Relaxed structures from a DFT study of Li on Ga's site in GaP (F-43m)

They can include metastable forms and reference structures, such as a clean host or a free molecule. Learned potentials proposed many of the starting structures, and made any amorphous part.

A periodic cell (Ga127LiP128, charge -1, net moment 1 μB), relaxed in HSE06:
256
Lattice="-10.9302 10.9302 10.9302 10.9302 -10.9302 10.9302 10.9302 10.9302 -10.9302" pbc="T T T"
Ga 10.891 8.189 -8.189
P 6.832 6.834 -6.834
P 12.295 6.827 -6.826
P 9.546 9.576 -6.832
P 6.812 12.298 -6.814
Ga 5.467 5.468 -5.468
Ga 10.925 5.46 -5.46
Ga 8.197 8.203 -5.468
P 6.835 4.101 -4.101
P 12.299 4.097 -4.097
P 4.1 6.835 -4.101
P 9.563 6.833 -4.099
P 6.828 9.566 -4.097
P 4.09 12.297 -4.091
Ga 5.46 2.738 -2.738
Ga 10.93 2.73 -2.73
Ga 16.415 2.717 -2.717
Ga 2.735 5.462 -2.737
Ga 8.198 5.466 -2.733
Ga 13.667 5.461 -2.729
Ga 5.466 8.199 -2.733
Ga 10.932 8.197 -2.733
Ga 2.728 10.929 -2.728
Ga 8.199 10.932 -2.736
Ga 5.463 13.663 -2.732
P 6.827 1.367 -1.367
P 12.3 1.366 -1.366
P 17.786 1.357 -1.357
P 4.116 4.117 -1.367
P 9.564 4.098 -1.366
P 15.036 4.095 -1.366
P 1.365 6.826 -1.366
P 6.839 6.84 -1.366
P 12.298 6.83 -1.366
P 4.097 9.563 -1.364
P 9.566 9.566 -1.367
P 1.364 12.297 -1.364
P 6.831 12.296 -1.366
P 4.097 15.029 -1.367
P 1.39 1.347 -1.347
Ga 5.455 0 0.001
Ga 10.932 0 0
Ga 16.412 -0.001 0.001
Ga 2.719 2.731 -0.05
Ga 8.194 2.731 -0.001
Ga 13.669 2.731 0.002
Ga 0.001 5.448 0.001
Ga 5.472 5.474 -0.004
Ga 10.931 5.464 0.002
Ga 2.73 8.192 -0.002
Ga 8.202 8.202 0.001
Ga -0.001 10.929 0
Ga 5.466 10.929 0.001
Ga 2.733 13.663 0.002
Ga 0 16.405 0.001
P 6.831 -1.365 1.365
P 12.299 -1.365 1.365
P 17.775 -1.366 1.366
P -1.347 1.346 1.391
P 4.098 1.383 1.355
P 9.563 1.364 1.364
P 15.034 1.366 1.366
P 1.365 4.085 1.366
P 6.832 4.101 1.365
P 12.298 4.098 1.366
P -1.366 6.826 1.366
P 4.097 6.83 1.367
P 9.565 6.833 1.367
P 1.365 9.561 1.365
P 6.832 9.564 1.368
P -1.364 12.297 1.364
P 4.1 12.296 1.368
P 1.365 15.029 1.365
P 1.465 -1.465 1.465
Ga 5.464 -2.73 2.73
Ga 10.933 -2.731 2.731
Ga 16.406 -2.722 2.722
Ga 2.741 0.039 2.741
Ga 8.197 -0.002 2.734
Ga 13.668 0.002 2.731
Ga 19.129 0.05 2.719
Ga -0.05 2.731 2.719
Ga 5.462 2.733 2.727
Ga 10.931 2.728 2.728
Ga 16.398 2.737 2.736
Ga -2.737 5.462 2.736
Ga 2.722 5.454 2.722
Ga 8.197 5.464 2.731
Ga 13.661 5.468 2.735
Ga -0.002 8.192 2.731
Ga 5.462 8.195 2.731
Ga 10.928 8.2 2.739
Ga -2.728 10.929 2.728
Ga 2.731 10.927 2.731
Ga 8.199 10.928 2.739
Ga 0.001 13.663 2.734
Ga 5.469 13.66 2.737
Ga 2.73 16.396 2.73
P 6.83 -4.1 4.1
P 12.296 -4.097 4.097
P 4.103 -1.365 4.104
P 9.564 -1.368 4.1
P 15.031 -1.366 4.098
P 1.354 1.383 4.099
P 6.831 1.367 4.097
P 12.297 1.364 4.098
P -1.368 4.117 4.117
P 4.096 4.098 4.097
P 9.564 4.091 4.091
P 15.026 4.101 4.101
P -4.101 6.835 4.101
P 1.366 6.83 4.098
P 6.829 6.83 4.096
P 12.296 6.833 4.101
P -1.365 9.563 4.098
P 4.097 9.564 4.097
P 9.564 9.565 4.105
P -4.091 12.297 4.091
P 1.368 12.296 4.1
P 6.835 12.297 4.106
P -1.367 15.029 4.097
P 4.1 15.03 4.1
Ga 5.471 -5.471 5.471
Ga 10.936 -5.467 5.467
Ga 2.73 -2.73 5.465
Ga 8.201 -2.737 5.469
Ga 13.665 -2.731 5.462
Ga 0 0 5.456
Ga 5.47 0.004 5.47
Ga 10.932 -0.001 5.466
Ga 16.386 0.004 5.472
Ga -2.738 2.737 5.461
Ga 2.727 2.733 5.463
Ga 8.197 2.732 5.464
Ga 13.661 2.733 5.466
Ga -5.469 5.468 5.467
Ga -0.005 5.474 5.472
Ga 5.461 5.463 5.462
Ga 10.926 5.458 5.456
Ga -2.733 8.199 5.466
Ga 2.731 8.195 5.462
Ga 8.193 8.194 5.468
Ga 0 10.929 5.466
Ga 5.467 10.924 5.467
Ga -2.732 13.663 5.464
Ga 2.737 13.66 5.469
P 6.837 -6.837 6.837
P 12.296 -6.83 6.83
P 4.1 -4.1 6.831
P 9.563 -4.106 6.835
P 1.365 -1.365 6.831
P 6.833 -1.369 6.834
P 12.296 -1.368 6.832
P -1.368 1.367 6.827
P 4.097 1.367 6.832
P 9.564 1.366 6.832
P -4.102 4.101 6.835
P 1.364 4.101 6.833
P 6.828 4.095 6.829
P 12.294 4.098 6.829
P -1.367 6.84 6.84
P 4.095 6.83 6.829
P 9.562 6.814 6.813
P -4.098 9.566 6.829
P 1.368 9.564 6.832
P 6.829 9.565 6.83
P -6.814 12.298 6.813
P -1.366 12.296 6.832
P 4.105 12.297 6.835
Ga 10.98 -8.232 8.232
Ga 8.212 -5.486 8.213
Ga 5.469 -2.737 8.201
Ga 10.932 -2.739 8.199
Ga 2.733 -0.002 8.197
Ga 8.2 0 8.2
Ga -0.002 2.731 8.194
Ga 5.463 2.732 8.197
Ga 10.928 2.736 8.199
Ga -2.733 5.466 8.199
Ga 2.731 5.464 8.197
Ga 8.192 5.469 8.193
Ga 13.657 5.468 8.197
Ga -5.468 8.203 8.197
Ga 0.001 8.202 8.202
Ga 5.468 8.194 8.193
Ga 10.88 8.211 8.199
Ga -2.737 10.932 8.199
Ga 2.738 10.928 8.199
Ga 8.231 10.88 8.232
P 12.284 6.832 9.547
P -6.832 9.576 9.547
P 9.573 -6.856 9.573
P 6.835 -4.106 9.564
P 4.1 -1.368 9.565
P 9.564 -1.37 9.564
P 1.364 1.364 9.563
P 6.831 1.366 9.565
P -1.366 4.099 9.564
P 4.09 4.091 9.564
P 9.563 4.103 9.563
P -4.099 6.833 9.563
P 1.367 6.833 9.566
P 6.812 6.814 9.563
P 9.583 9.54 9.583
P -1.368 9.566 9.567
P 4.104 9.565 9.564
Li 10.906 -10.906 10.907
Ga 5.467 -5.467 10.936
Ga 2.731 -2.731 10.933
Ga 8.199 -2.739 10.932
Ga -0.001 0 10.932
Ga 5.466 -0.001 10.932
Ga -2.731 2.73 10.93
Ga 2.728 2.728 10.931
Ga 8.199 2.736 10.929
Ga -5.461 5.46 10.926
Ga 0.001 5.464 10.931
Ga 5.456 5.458 10.926
Ga -8.19 8.19 10.891
Ga -2.733 8.197 10.932
Ga 2.738 8.199 10.928
Ga 8.199 8.211 10.88
Ga 8.232 -8.232 10.98
P 6.83 -6.83 12.296
P 4.097 -4.097 12.297
P 1.365 -1.365 12.299
P 6.832 -1.368 12.296
P -1.366 1.366 12.3
P 4.097 1.364 12.298
P -4.097 4.097 12.299
P 1.366 4.098 12.299
P 6.828 4.098 12.295
P -6.827 6.827 12.295
P -1.366 6.83 12.298
P 4.1 6.833 12.297
P 9.547 6.832 12.285
Ga 5.462 -2.731 13.666
Ga 2.73 0.002 13.669
Ga 0.002 2.731 13.669
Ga 5.466 2.733 13.662
Ga -2.73 5.461 13.668
Ga 2.735 5.468 13.661
Ga 8.197 5.468 13.658
P 4.097 -1.366 15.031
P 1.365 1.366 15.035
P -1.367 4.095 15.036
P 4.1 4.101 15.026
Ga 2.722 -2.722 16.406
Ga 0.001 -0.001 16.413
Ga 5.472 0.004 16.386
Ga -2.718 2.717 16.416
Ga 2.735 2.737 16.399
P 4.096 -4.096 17.762
P 1.365 -1.366 17.775
P -1.358 1.357 17.787
Ga 2.719 0.05 19.129

A periodic cell (Ga127LiP128, charge -2), relaxed in HSE06:
256
Lattice="-10.9302 10.9302 10.9302 10.9302 -10.9302 10.9302 10.9302 10.9302 -10.9302" pbc="T T T"
Ga 10.981 8.22 -8.22
Ga 8.22 10.981 -8.22
P 9.566 9.567 -6.85
P 6.836 6.836 -6.836
P 12.295 6.819 -6.819
P 6.819 12.295 -6.819
Ga 5.472 5.472 -5.472
Ga 10.937 5.461 -5.461
Ga 8.211 8.212 -5.482
Ga 5.461 10.938 -5.461
P 6.835 4.102 -4.102
P 12.297 4.092 -4.092
P 4.102 6.835 -4.102
P 9.565 6.834 -4.103
P 6.833 9.565 -4.103
P 4.091 12.298 -4.092
Ga 5.459 2.737 -2.737
Ga 10.931 2.728 -2.728
Ga 16.413 2.718 -2.718
Ga 2.737 5.459 -2.737
Ga 8.2 5.469 -2.737
Ga 13.667 5.461 -2.729
Ga 5.469 8.201 -2.737
Ga 10.933 8.199 -2.74
Ga 2.728 10.932 -2.728
Ga 8.199 10.933 -2.74
Ga 5.46 13.668 -2.729
Ga 2.718 16.413 -2.718
P 1.361 1.361 -1.361
P 6.824 1.366 -1.366
P 12.299 1.364 -1.364
P 17.78 1.363 -1.363
P 4.111 4.111 -1.365
P 9.563 4.099 -1.366
P 15.033 4.097 -1.365
P 1.366 6.824 -1.366
P 6.838 6.839 -1.367
P 12.296 6.832 -1.367
P 4.098 9.563 -1.366
P 9.566 9.566 -1.369
P 1.364 12.3 -1.364
P 6.831 12.297 -1.367
P 4.096 15.033 -1.365
P 1.363 17.781 -1.363
Ga 2.71 2.71 -0.051
Li 0 -0.001 -0.001
Ga 5.442 0 0
Ga 10.93 0 0
Ga 16.418 0 0
Ga 8.19 2.731 -0.003
Ga 13.67 2.731 0.003
Ga 0 5.442 0
Ga 5.469 5.469 -0.007
Ga 10.93 5.465 0
Ga 2.731 8.19 -0.003
Ga 8.202 8.202 -0.001
Ga 0 10.93 0
Ga 5.465 10.93 0
Ga 2.731 13.67 0.003
Ga 0 16.419 0
P 1.361 -1.361 1.361
P 6.824 -1.366 1.366
P 12.299 -1.364 1.364
P 17.78 -1.363 1.364
P -1.361 1.361 1.361
P 4.08 1.363 1.364
P 9.561 1.364 1.364
P 15.036 1.366 1.366
P 1.363 4.08 1.364
P 6.827 4.097 1.366
P 12.297 4.099 1.366
P -1.366 6.824 1.366
P 4.096 6.827 1.366
P 9.564 6.832 1.368
P 1.364 9.561 1.364
P 6.831 9.564 1.368
P -1.364 12.3 1.364
P 4.098 12.298 1.366
P 1.366 15.036 1.366
P -1.364 17.781 1.364
Ga 5.459 -2.737 2.737
Ga 10.931 -2.728 2.729
Ga 16.413 -2.718 2.719
Ga 2.71 -0.051 2.71
Ga 8.19 -0.003 2.731
Ga 13.67 0.003 2.731
Ga -0.051 2.71 2.71
Ga 5.447 2.718 2.719
Ga 10.929 2.728 2.729
Ga 16.401 2.737 2.737
Ga 2.718 5.448 2.719
Ga -2.738 5.459 2.737
Ga 8.193 5.461 2.73
Ga 13.66 5.469 2.738
Ga -0.003 8.19 2.731
Ga 5.46 8.193 2.73
Ga 10.927 8.199 2.74
Ga -2.729 10.932 2.729
Ga 2.728 10.929 2.729
Ga 8.199 10.927 2.74
Ga 0.003 13.67 2.731
Ga 5.469 13.66 2.738
Ga -2.719 16.413 2.719
Ga 2.737 16.401 2.737
P 6.835 -4.102 4.102
P 12.297 -4.092 4.092
P 4.111 -1.365 4.111
P 9.563 -1.366 4.099
P 15.033 -1.365 4.097
P 1.363 1.363 4.08
P 6.827 1.365 4.097
P 12.297 1.366 4.099
P -1.365 4.111 4.111
P 4.094 4.094 4.094
P 9.563 4.092 4.092
P 15.025 4.102 4.102
P -4.102 6.835 4.102
P 1.365 6.827 4.097
P 6.828 6.828 4.096
P 12.295 6.834 4.103
P -1.367 9.563 4.099
P 4.091 9.563 4.092
P 9.564 9.564 4.106
P -4.092 12.298 4.092
P 1.366 12.298 4.099
P 6.833 12.296 4.103
P -1.366 15.033 4.097
P 4.102 15.026 4.102
Ga 0 0 5.442
Ga 2.718 2.718 5.448
Ga 5.472 -5.472 5.472
Ga 10.937 -5.461 5.461
Ga 2.737 -2.737 5.459
Ga 8.2 -2.737 5.47
Ga 13.667 -2.73 5.461
Ga 5.469 -0.007 5.47
Ga 10.93 0 5.465
Ga -2.738 2.737 5.459
Ga 8.193 2.73 5.461
Ga 13.66 2.737 5.47
Ga -5.472 5.472 5.472
Ga -0.008 5.469 5.47
Ga 5.458 5.458 5.458
Ga 10.923 5.461 5.461
Ga -2.738 8.201 5.47
Ga 2.729 8.193 5.461
Ga 8.193 8.193 5.471
Ga -5.461 10.938 5.461
Ga 0 10.93 5.465
Ga 5.461 10.923 5.461
Ga -2.73 13.668 5.461
Ga 2.737 13.66 5.47
P 6.836 -6.837 6.837
P 12.295 -6.819 6.819
P 4.102 -4.102 6.835
P 9.565 -4.103 6.834
P 1.366 -1.366 6.825
P 6.838 -1.367 6.839
P 12.296 -1.367 6.832
P -1.366 1.366 6.825
P 4.096 1.365 6.827
P 9.564 1.367 6.832
P -4.102 4.102 6.835
P 1.365 4.097 6.827
P 6.828 4.095 6.828
P 12.295 4.103 6.834
P -6.837 6.836 6.837
P -1.368 6.838 6.839
P 4.095 6.828 6.828
P 9.565 6.819 6.819
P -4.103 9.565 6.834
P 1.367 9.564 6.832
P 6.819 9.565 6.819
P -6.819 12.295 6.819
P -1.368 12.297 6.832
P 4.103 12.296 6.834
Ga 10.981 -8.22 8.22
Ga 8.212 -5.483 8.212
Ga 5.469 -2.737 8.201
Ga 10.933 -2.74 8.199
Ga 2.731 -0.003 8.191
Ga 8.202 -0.001 8.202
Ga -0.003 2.731 8.191
Ga 5.46 2.73 8.193
Ga 10.927 2.74 8.199
Ga -2.738 5.469 8.201
Ga 2.729 5.461 8.193
Ga 8.193 5.471 8.193
Ga -5.483 8.212 8.212
Ga -0.002 8.202 8.202
Ga 5.471 8.193 8.193
Ga 10.879 8.22 8.22
Ga -2.74 10.933 8.199
Ga 2.74 10.927 8.199
Ga 8.22 10.879 8.22
Ga -8.22 10.981 8.22
P 9.566 -6.85 9.567
P 6.833 -4.103 9.565
P 4.098 -1.366 9.563
P 9.566 -1.369 9.567
P 1.364 1.364 9.561
P 6.831 1.367 9.564
P -1.367 4.099 9.563
P 4.091 4.092 9.563
P 9.564 4.106 9.564
P -4.103 6.834 9.565
P 1.367 6.832 9.564
P 6.819 6.819 9.566
P -6.851 9.567 9.567
P -1.37 9.566 9.567
P 4.106 9.564 9.564
P 9.568 9.569 9.569
Ga 5.461 -5.461 10.938
Ga 2.728 -2.728 10.932
Ga 8.199 -2.74 10.934
Ga 0 0 10.93
Ga 5.465 0 10.93
Ga -2.729 2.728 10.932
Ga 2.728 2.728 10.929
Ga 8.199 2.74 10.927
Ga -5.461 5.461 10.938
Ga 0 5.465 10.93
Ga 5.46 5.461 10.923
Ga -2.74 8.199 10.934
Ga 2.74 8.199 10.927
Ga 8.219 8.22 10.88
Ga 8.22 -8.22 10.981
Ga -8.22 8.22 10.981
P 6.819 -6.819 12.295
P 4.092 -4.092 12.298
P 1.364 -1.364 12.3
P 6.831 -1.367 12.297
P -1.364 1.364 12.3
P 4.098 1.366 12.298
P -4.092 4.092 12.298
P 1.366 4.099 12.298
P 6.833 4.103 12.296
P -6.819 6.819 12.295
P -1.368 6.832 12.297
P 4.103 6.834 12.296
Ga 5.46 -2.73 13.668
Ga 2.731 0.003 13.67
Ga 0.003 2.731 13.67
Ga 5.469 2.737 13.66
Ga -2.73 5.461 13.668
Ga 2.737 5.469 13.66
P 4.096 -1.365 15.033
P 1.366 1.366 15.036
P -1.366 4.097 15.033
P 4.102 4.102 15.026
Ga 2.718 -2.718 16.413
Ga 0 0 16.419
Ga -2.719 2.718 16.413
Ga 2.737 2.737 16.402
P 1.363 -1.363 17.781
P -1.364 1.363 17.781

A periodic cell (Ga127LiP128, charge -1, net moment 1 μB), relaxed in DD-r2SCAN (10.7% exact exchange):
256
Lattice="-10.8878 10.8878 10.8878 10.8878 -10.8878 10.8878 10.8878 10.8878 -10.8878" pbc="T T T"
Ga 10.855 8.163 -8.162
P 12.246 6.8 -6.8
P 9.511 9.537 -6.806
P 6.785 12.25 -6.786
Ga 5.445 5.448 -5.447
Ga 10.882 5.44 -5.439
Ga 8.165 8.172 -5.447
P 6.808 4.086 -4.086
P 12.25 4.081 -4.081
P 4.084 6.808 -4.085
P 9.525 6.807 -4.083
P 6.802 9.529 -4.082
P 4.073 12.249 -4.075
Ga 5.439 2.727 -2.727
Ga 10.887 2.72 -2.72
Ga 16.35 2.708 -2.707
Ga 2.724 5.441 -2.726
Ga 8.166 5.446 -2.723
Ga 13.613 5.441 -2.719
Ga 5.444 8.168 -2.723
Ga 10.889 8.165 -2.723
Ga 2.717 10.887 -2.717
Ga 8.166 10.89 -2.726
Ga 5.441 13.611 -2.721
P 6.8 1.362 -1.362
P 12.251 1.361 -1.361
P 17.716 1.353 -1.352
P 4.101 4.103 -1.362
P 9.526 4.083 -1.36
P 14.976 4.08 -1.361
P 1.359 6.8 -1.361
P 6.812 6.814 -1.361
P 12.249 6.804 -1.36
P 4.081 9.526 -1.359
P 9.529 9.53 -1.362
P 6.804 12.249 -1.361
P 1.358 12.25 -1.358
P 4.08 14.971 -1.362
P 1.388 1.347 -1.347
Ga 5.433 0 0
Ga 10.888 0 0
Ga 16.348 -0.001 0.001
Ga 2.71 2.721 -0.048
Ga 8.161 2.721 -0.001
Ga 13.615 2.721 0.002
Ga 0.001 5.427 0.001
Ga 10.887 5.443 0.002
Ga 5.451 5.454 -0.004
Ga 2.719 8.16 -0.002
Ga 8.17 8.171 0.001
Ga -0.001 10.887 0
Ga 5.444 10.887 0.001
Ga 2.722 13.611 0.002
Ga -0.001 16.342 0
P 1.447 -1.447 1.448
P 6.803 -1.359 1.36
P 12.251 -1.359 1.36
P 17.705 -1.36 1.36
P -1.348 1.347 1.389
P 4.081 1.377 1.351
P 9.525 1.359 1.358
P 14.975 1.361 1.36
P 1.359 4.07 1.36
P 6.805 4.086 1.359
P 12.25 4.082 1.361
P -1.362 6.8 1.36
P 4.081 6.803 1.361
P 9.528 6.806 1.362
P 1.359 9.524 1.36
P 6.805 9.528 1.363
P 4.083 12.249 1.363
P -1.359 12.25 1.359
P 1.359 14.972 1.36
Ga 5.442 -2.719 2.719
Ga 10.89 -2.72 2.72
Ga 16.341 -2.711 2.711
Ga 2.725 0.032 2.725
Ga 8.164 -0.001 2.723
Ga 13.615 0.002 2.72
Ga 19.054 0.049 2.711
Ga -0.049 2.721 2.711
Ga 5.44 2.722 2.717
Ga 10.888 2.717 2.717
Ga 16.334 2.726 2.725
Ga -2.727 5.441 2.725
Ga 2.71 5.434 2.711
Ga 8.164 5.443 2.721
Ga 13.607 5.447 2.725
Ga -0.003 8.16 2.72
Ga 5.44 8.163 2.72
Ga 10.885 8.168 2.728
Ga -2.718 10.887 2.717
Ga 2.72 10.886 2.721
Ga 8.166 10.886 2.728
Ga 0.001 13.611 2.723
Ga 5.447 13.607 2.726
Ga 2.718 16.333 2.719
P 6.803 -4.084 4.084
P 12.248 -4.081 4.081
P 17.692 -4.08 4.08
P 4.087 -1.359 4.088
P 9.526 -1.362 4.084
P 14.972 -1.361 4.082
P 1.35 1.377 4.082
P 6.804 1.362 4.081
P 12.249 1.36 4.082
P -1.363 4.103 4.102
P 4.08 4.083 4.08
P 9.526 4.075 4.074
P 14.967 4.085 4.085
P -4.086 6.808 4.085
P 1.36 6.803 4.082
P 6.802 6.803 4.08
P 12.248 6.806 4.085
P -1.36 9.526 4.082
P 4.08 9.527 4.081
P 9.526 9.528 4.088
P -4.076 12.249 4.074
P 1.362 12.249 4.084
P 6.807 12.249 4.09
P -1.363 14.971 4.081
P 4.083 14.972 4.084
Ga 5.448 -5.449 5.449
Ga 10.893 -5.445 5.445
Ga 2.718 -2.719 5.443
Ga 8.168 -2.726 5.448
Ga 13.612 -2.72 5.441
Ga -0.001 0 5.434
Ga 5.448 0.005 5.449
Ga 10.889 0 5.445
Ga -2.728 2.727 5.44
Ga 2.716 2.722 5.441
Ga 8.164 2.721 5.442
Ga 13.607 2.723 5.445
Ga -5.448 5.448 5.446
Ga 5.44 5.442 5.441
Ga 10.883 5.436 5.434
Ga -2.724 8.168 5.445
Ga 2.719 8.163 5.441
Ga 8.161 8.163 5.447
Ga 0 10.887 5.445
Ga 5.444 10.882 5.445
Ga -2.722 13.611 5.442
Ga 2.725 13.607 5.448
Ga 16.321 0.005 5.452
Ga -0.005 5.454 5.452
P 6.81 -6.81 6.811
P 12.248 -6.802 6.802
P 4.083 -4.084 6.804
P 9.526 -4.089 6.808
P 1.359 -1.359 6.804
P 6.806 -1.363 6.807
P 12.248 -1.363 6.806
P -1.363 1.362 6.801
P 4.08 1.362 6.805
P 9.526 1.361 6.805
P -4.087 4.086 6.809
P 1.358 4.086 6.806
P 6.801 4.079 6.802
P 12.246 4.082 6.802
P -1.362 6.814 6.813
P 4.079 6.803 6.803
P 9.525 6.787 6.786
P -4.083 9.529 6.802
P 1.362 9.528 6.806
P 6.801 9.527 6.802
P -1.362 12.249 6.805
P 4.089 12.249 6.808
P -6.787 12.25 6.786
Ga 10.935 -8.197 8.198
Ga 8.179 -5.463 8.18
Ga 5.447 -2.726 8.169
Ga 10.889 -2.728 8.167
Ga 2.722 -0.001 8.165
Ga 8.167 0.001 8.168
Ga -0.002 2.721 8.162
Ga 5.441 2.721 8.165
Ga 10.885 2.726 8.167
Ga -2.724 5.446 8.167
Ga 2.72 5.443 8.165
Ga 8.16 5.448 8.161
Ga 13.603 5.448 8.166
Ga -5.448 8.172 8.166
Ga 0 8.171 8.171
Ga 5.446 8.163 8.162
Ga 10.838 8.178 8.167
Ga 8.197 10.84 8.197
Ga -2.727 10.89 8.167
Ga 2.727 10.886 8.167
P 9.534 -6.829 9.535
P 6.807 -4.089 9.527
P 4.083 -1.362 9.527
P 9.526 -1.364 9.527
P 1.358 1.359 9.526
P 6.804 1.361 9.527
P -1.361 4.083 9.527
P 4.073 4.075 9.527
P 9.525 4.087 9.526
P -4.084 6.807 9.526
P 1.361 6.806 9.529
P 6.785 6.787 9.526
P 12.238 6.806 9.512
P -6.807 9.538 9.512
P -1.363 9.53 9.53
P 4.088 9.528 9.527
P 9.54 9.499 9.541
Ga 8.166 8.178 10.839
Li 10.864 -10.865 10.865
Ga 8.197 -8.197 10.936
Ga 5.444 -5.445 10.894
Ga 2.72 -2.72 10.891
Ga 8.166 -2.728 10.89
Ga -0.001 0 10.889
Ga 5.444 0 10.889
Ga -2.721 2.72 10.888
Ga 2.716 2.717 10.889
Ga 8.166 2.726 10.886
Ga -5.44 5.44 10.883
Ga 0.001 5.443 10.888
Ga 5.433 5.436 10.884
Ga -8.163 8.163 10.856
Ga -2.724 8.165 10.89
Ga 2.727 8.168 10.886
P 6.801 -6.802 12.249
P 4.08 -4.081 12.249
P 6.805 -1.363 12.248
P 4.081 1.36 12.25
P 6.801 4.082 12.247
P -6.801 6.8 12.247
P 4.084 6.806 12.249
P 9.511 6.806 12.239
P 1.359 -1.359 12.252
P -1.362 1.361 12.252
P -4.082 4.081 12.251
P 1.36 4.082 12.251
P -1.361 6.804 12.25
Ga 5.44 -2.72 13.613
Ga 2.719 0.002 13.616
Ga 0.001 2.721 13.616
Ga 5.444 2.723 13.608
Ga -2.72 5.441 13.614
Ga 2.724 5.447 13.608
Ga 8.165 5.448 13.604
P 4.081 -1.361 14.973
P 1.359 1.361 14.976
P -1.362 4.08 14.977
P 4.084 4.085 14.968
Ga 2.71 -2.711 16.342
Ga 0 -0.001 16.349
Ga 5.451 0.005 16.322
Ga 2.724 2.726 16.335
Ga -2.708 2.708 16.351
P 4.08 -4.08 17.693
P 1.359 -1.36 17.706
P -1.353 1.353 17.717
Ga 2.709 0.049 19.055
